Relaxed surfaces of NaGaTe2 (I4/mcm)

Miller indices refer to the conventional cell with roughly a = 8.2 Å, c = 6.8 Å. A slab's termination, or an adsorbate's site, needn't be the most stable one. Unless it was free, the lattice is the bulk crystal's, which may come from another functional.

A (201) slab (12 Ga, 12 Na and 24 Te atoms), relaxed in r2SCAN+rVV10:
48
Lattice="8.1594 0 0 0 15.8714 0 0 0 24.2745" pbc="T T F"
Te 5.583 3.511 7.358
Te 6.656 11.446 7.358
Te 6.978 0.026 7.873
Te 5.261 7.962 7.873
Na 7.787 6.162 7.992
Na 4.452 14.098 7.992
Ga 4.429 5.661 8.182
Ga 7.81 13.597 8.182
Te 2.647 0.495 9.101
Te 1.432 8.431 9.101
Ga 4.1 2.659 9.393
Ga 8.139 10.594 9.393
Na 7.984 2.75 9.507
Na 4.256 10.686 9.507
Te 2.517 4.792 9.695
Te 1.562 12.728 9.695
Te 6.659 5.586 11.019
Te 5.58 13.522 11.019
Ga 0.008 7.77 11.213
Na 4.161 7.791 11.157
Ga 4.072 15.706 11.213
Na 8.078 15.727 11.157
Te 5.46 2.049 11.591
Te 6.779 9.984 11.591
Te 1.381 2.6 12.684
Te 2.699 10.535 12.684
Na 3.998 4.793 13.117
Ga 8.152 4.814 13.061
Na 0.081 12.728 13.117
Ga 4.087 12.75 13.061
Te 1.501 6.998 13.256
Te 2.579 14.934 13.256
Te 5.642 7.792 14.579
Te 6.597 15.727 14.579
Na 3.904 1.898 14.767
Na 0.176 9.834 14.767
Ga 0.021 1.99 14.881
Ga 4.059 9.925 14.881
Te 6.727 4.153 15.173
Te 5.512 12.089 15.173
Ga 3.73 6.923 16.093
Ga 0.349 14.858 16.093
Na 0.373 6.422 16.283
Na 3.707 14.358 16.283
Te 2.898 4.622 16.402
Te 1.182 12.558 16.402
Te 1.503 1.138 16.917
Te 2.577 9.073 16.917

A (312) slab (10 Ga, 10 Na and 20 Te atoms), relaxed in r2SCAN+rVV10 with the first 14 atoms held:
40
Lattice="6.6985 0 0 0.2181 16.451 0 0 0 25.1006" pbc="T T F"
Te 4.199 13.984 10.801
Te 0.756 0.31 10.909
Na 4.105 0.913 11.522
Na 0.865 9.138 11.522
Te 4.214 9.742 12.135
Te 0.988 12.518 12.244
Ga 1.62 3.981 12.55
Ga 5.078 12.206 12.55
Te 5.71 3.669 12.857
Te 2.485 6.446 12.965
Na 5.834 7.049 13.578
Na 2.594 15.275 13.578
Te 5.943 15.878 14.191
Te 2.499 2.203 14.3
Na 4.687 13.785 7.61
Te 4.237 0.485 7.952
Te 1.138 13.901 8.019
Te 5.775 10.737 8.444
Te 2.256 7.909 8.739
Ga 2.298 16.096 8.783
Ga 4.74 8.541 8.945
Na 5.81 3.191 9.48
Na 2.634 11.295 9.451
Te 2.389 3.613 10.06
Te 5.801 6.448 10.071
Ga 3.187 6.108 10.429
Ga 6.814 14.274 10.477
Ga 6.583 1.913 14.624
Ga 3.512 10.08 14.672
Te 0.898 9.74 15.029
Te 4.31 12.574 15.041
Na 4.064 4.892 15.649
Na 0.888 12.996 15.62
Ga 1.958 7.647 16.156
Ga 4.4 0.092 16.317
Te 4.442 8.279 16.362
Te 0.924 5.45 16.657
Te 5.56 2.287 17.081
Te 2.461 15.702 17.148
Na 2.012 2.402 17.491

A (101) slab (6 Ga, 6 Na and 12 Te atoms), relaxed in r2SCAN+rVV10:
24
Lattice="6.6985 0 0 -1.7292 6.4715 0 0 0 28.6662" pbc="T T F"
Te 0.83 2.859 7.108
Na -1.016 6.216 7.7
Te 4.202 0.085 8.183
Ga 3.002 2.383 8.154
Te 4.244 3.725 9.993
Na 0.828 4.391 10.166
Ga 5.114 1.236 10.396
Te 1.006 1.024 10.818
Te 4.202 0.122 12.612
Na 2.566 3.199 13.03
Ga -1.622 6.384 13.044
Te -0.762 3.913 13.408
Te 0.98 1.063 15.258
Na 4.35 1.777 15.636
Ga 0.111 5.063 15.622
Te 2.715 4.854 16.054
Te -0.788 3.952 17.848
Ga 1.803 3.741 18.271
Na 6.089 0.585 18.5
Te 2.672 1.251 18.674
Ga 3.915 2.593 20.512
Te 2.715 4.891 20.483
Na -0.495 5.231 20.966
Te 6.086 2.117 21.558

A (112) slab (8 Ga, 8 Na and 16 Te atoms), relaxed in r2SCAN+rVV10:
32
Lattice="6.6985 0 0 0 11.5391 0 0 0 26.5454" pbc="T T F"
Te 6.073 10.606 7.185
Na 2.555 11.53 7.401
Te 4.258 2.867 8.095
Ga 0.306 9.265 9.023
Ga 6.418 2.845 9.272
Te 2.829 8.713 9.327
Na 3.934 5.528 9.827
Na 4.491 0.105 10.169
Te 1.062 0.899 10.324
Te 0.849 4.921 10.322
Te 5.981 8.711 11.346
Ga 1.853 2.945 11.804
Ga 1.9 8.67 11.814
Te 4.445 2.884 12.259
Na 5.96 5.775 13.136
Te 2.699 6.616 13.246
Te 2.706 10.693 13.3
Na 6.144 11.534 13.41
Te 0.96 2.886 14.287
Ga 3.552 2.824 14.742
Ga 3.506 8.639 14.732
Te 6.124 8.597 15.2
Te 4.557 0.848 16.224
Te 4.343 4.871 16.221
Na 0.914 5.664 16.377
Na 1.472 0.242 16.719
Te 2.577 8.595 17.218
Ga 5.686 2.924 17.273
Ga 5.1 8.044 17.522
Te 1.148 2.903 18.45
Na 2.851 5.779 19.145
Te 6.031 6.703 19.36

A (413) slab (14 Ga, 14 Na and 28 Te atoms), relaxed in r2SCAN+rVV10 with the first 24 atoms held:
56
Lattice="6.6985 0 0 1.9473 22.6806 0 0 0 24.5139" pbc="T T F"
Na 5.834 3.456 10.393
Ga 6.808 14.796 10.393
Te 7.672 17.288 10.583
Te 4.199 14.514 10.726
Te 5.958 6.887 10.805
Te 2.485 4.112 10.949
Ga 3.349 6.604 11.138
Na 4.323 17.945 11.138
Na 0.865 9.753 11.884
Ga 1.838 21.093 11.884
Te 0.756 0.905 12.074
Te 5.928 20.811 12.218
Te 7.687 13.184 12.296
Te 4.214 10.41 12.44
Na 4.105 1.562 12.63
Ga 5.078 12.902 12.63
Ga 1.62 4.71 13.375
Na 2.594 16.05 13.375
Te 2.485 7.202 13.565
Te 5.71 4.428 13.709
Te 2.717 19.482 13.788
Te 5.943 16.707 13.931
Na 5.834 7.859 14.121
Ga 6.808 19.199 14.121
Te 4.322 4.662 7.431
Na 4.709 14.037 7.564
Te 4.446 17.189 7.596
Te 0.777 1.87 7.675
Ga 3.27 2.483 7.897
Te 7.84 14.168 7.979
Na 1.229 5.289 8.064
Ga 2.302 16.422 8.525
Te 5.888 11.002 8.715
Na 6.088 19.975 8.914
Te 4.208 0.529 9.33
Te 2.392 8.236 9.268
Ga 4.898 8.847 9.427
Te 2.671 20.46 9.474
Ga 1.573 0.287 9.605
Na 2.698 11.698 9.658
Ga 3.396 11.028 14.909
Na 4.219 22.297 14.856
Te 4.245 13.535 15.04
Ga 6.77 2.467 15.087
Te 2.577 3.079 15.246
Te 7.46 10.786 15.184
Na 7.528 14.021 15.6
Te 5.78 0.313 15.799
Ga 4.614 17.573 15.988
Na 3.74 6.026 16.45
Te 5.775 19.828 16.535
Ga 1.7 8.832 16.617
Te 4.193 9.445 16.839
Te 2.471 16.806 16.918
Na 2.208 19.958 16.95
Te 0.648 6.653 17.083

A (413) slab (14 Ga, 14 Na and 28 Te atoms), relaxed in r2SCAN+rVV10 with the first 26 atoms held:
56
Lattice="6.6985 0 0 1.9473 22.6806 0 0 0 26.0053" pbc="T T F"
Te 4.199 14.514 10.726
Te 5.958 6.887 10.805
Te 2.485 4.112 10.949
Ga 3.349 6.604 11.138
Na 4.323 17.945 11.138
Na 0.865 9.753 11.884
Ga 1.838 21.093 11.884
Te 0.756 0.905 12.074
Te 5.928 20.811 12.218
Te 7.687 13.184 12.296
Te 4.214 10.41 12.44
Na 4.105 1.562 12.63
Ga 5.078 12.902 12.63
Ga 1.62 4.71 13.375
Na 2.594 16.05 13.375
Te 2.485 7.202 13.565
Te 5.71 4.428 13.709
Te 2.717 19.482 13.788
Te 5.943 16.707 13.931
Na 5.834 7.859 14.121
Ga 6.808 19.199 14.121
Ga 3.349 11.007 14.867
Na 4.323 22.348 14.867
Te 4.214 13.5 15.057
Te 7.439 10.725 15.2
Te 2.499 3.098 15.279
Te 4.352 4.667 7.341
Te 0.807 1.867 7.663
Ga 3.291 2.501 7.851
Na 1.343 5.369 8.03
Te 5.991 10.988 8.815
Na 6.366 20.112 9.096
Te 2.457 8.241 9.25
Te 4.251 0.597 9.336
Ga 4.986 8.821 9.368
Te 2.803 20.46 9.471
Ga 1.618 0.312 9.622
Na 2.938 11.661 9.582
Na 5.833 3.529 10.115
Te 7.661 17.287 10.204
Ga 6.692 15.123 10.887
Ga 6.705 2.489 15.118
Te 5.736 0.325 15.801
Na 7.564 14.083 15.89
Na 3.76 5.951 16.424
Ga 5.08 17.3 16.383
Te 5.843 19.832 16.534
Ga 1.713 8.791 16.637
Te 2.448 17.015 16.669
Te 4.241 9.371 16.755
Na 2.28 20.181 16.909
Te 0.708 6.624 17.191
Na 5.355 12.243 17.975
Ga 3.407 15.111 18.154
Te 5.892 15.745 18.342
Te 2.347 12.945 18.664

A (213) slab (12 Ga, 12 Na and 24 Te atoms), relaxed in r2SCAN+rVV10 with the first 20 atoms held:
48
Lattice="6.6985 0 0 -1.7292 17.5551 0 0 0 27.3442" pbc="T T F"
Te 5.943 5.802 11.407
Te 0.988 13.659 11.694
Te 4.199 1.938 11.796
Te -0.756 9.795 12.083
Ga 0.109 1.865 12.227
Na 2.594 10.643 12.227
Ga 0.109 7.554 13.19
Na 2.594 16.331 13.19
Te -0.756 17.179 13.334
Te 2.717 7.481 13.621
Te 4.199 13.315 13.723
Te 0.974 3.617 14.01
Na 4.323 4.465 14.154
Ga 0.109 13.242 14.154
Ga 1.838 1.376 15.117
Na 4.323 10.153 15.117
Te 0.974 11.001 15.261
Te 4.447 1.303 15.548
Te 5.928 7.137 15.65
Te 0.974 14.994 15.937
Te 4.275 0.723 7.376
Na -0.967 17.353 7.407
Te 0.837 14.314 7.636
Ga 3.025 14.167 8.75
Na 0.753 11.466 9.182
Ga 5.21 1.762 9.402
Te 4.19 11.961 9.461
Te 2.524 8.118 9.581
Te 1.036 2.24 9.768
Na 1.009 16.732 10.031
Te 4.298 15.949 10.141
Ga 4.684 7.964 10.731
Na 2.331 5.22 10.889
Ga 5.089 13.687 11.266
Ga 1.828 7.109 16.078
Na 4.586 15.576 16.455
Ga 2.233 12.832 16.613
Te 2.619 4.847 17.203
Na 5.907 4.064 17.313
Te 0.911 1.001 17.576
Te 4.392 12.678 17.763
Ga 3.436 1.479 17.942
Te 2.727 8.835 17.883
Na -0.535 9.33 18.162
Ga 3.892 6.629 18.594
Te -0.619 6.482 19.708
Na 1.185 3.443 19.937
Te 4.371 2.518 19.968

A (213) slab (18 Ga, 18 Na and 36 Te atoms), relaxed in r2SCAN+rVV10 with the first 16 atoms held:
72
Lattice="6.6985 0 0 -1.7292 17.5551 0 0 0 33.1246" pbc="T T F"
Ga 1.838 1.376 15.117
Na 4.323 10.153 15.117
Te 0.974 11.001 15.261
Te 4.447 1.303 15.548
Te 5.928 7.137 15.65
Te 0.974 14.994 15.937
Ga 1.838 7.064 16.081
Na 4.323 15.842 16.081
Na 6.052 3.975 17.044
Ga 1.838 12.753 17.044
Te 2.703 4.823 17.188
Te 4.447 12.68 17.475
Te 0.959 0.959 17.577
Te 2.703 8.816 17.864
Ga 3.567 0.886 18.007
Na -0.646 9.664 18.007
Te 4.384 0.703 7.323
Na -0.868 17.342 7.37
Te 0.942 14.313 7.597
Ga 3.127 14.161 8.721
Na 0.81 11.484 9.097
Ga 5.304 1.738 9.358
Te 4.273 11.954 9.448
Te 2.44 8.196 9.567
Te 1.123 2.235 9.759
Na 1.124 16.703 9.979
Te 4.402 15.931 10.119
Na 2.149 5.282 10.8
Ga 4.588 7.996 10.752
Ga 5.185 13.671 11.256
Te 5.774 5.794 11.418
Te 4.275 1.867 11.735
Te 1.074 13.61 11.719
Te -0.795 9.793 12.08
Na 2.518 10.545 12.074
Ga 0.192 1.836 12.218
Ga 0.069 7.531 13.179
Na 2.593 16.342 13.183
Te -0.716 17.155 13.338
Te 2.665 7.477 13.606
Te 4.232 13.309 13.692
Te 0.993 3.613 13.983
Na 4.216 4.487 14.034
Ga 0.13 13.238 14.164
Ga 3.546 6.579 18.961
Na -0.54 15.33 19.091
Te 2.683 16.205 19.142
Te -0.556 6.508 19.432
Te 1.012 12.34 19.518
Te 4.393 2.663 19.787
Na 1.083 3.475 19.941
Ga 3.607 12.287 19.946
Ga 5.213 0.427 20.906
Te 4.471 10.024 21.044
Na 1.159 9.273 21.05
Te 1.131 0.395 21.389
Te 2.602 6.207 21.406
Te 4.601 14.023 21.707
Ga 5.19 6.146 21.869
Na 1.527 14.535 22.325
Ga -0.911 11.821 22.372
Te 5.973 3.886 23.005
Na 2.553 3.114 23.145
Te 4.282 0.027 23.366
Te 1.237 11.621 23.558
Te -0.597 7.864 23.677
Ga 0.102 0.524 23.766
Na 2.867 8.333 24.028
Ga 0.55 5.656 24.404
Te 2.734 5.504 25.527
Te 1.022 1.559 25.801
Na 4.544 2.475 25.755
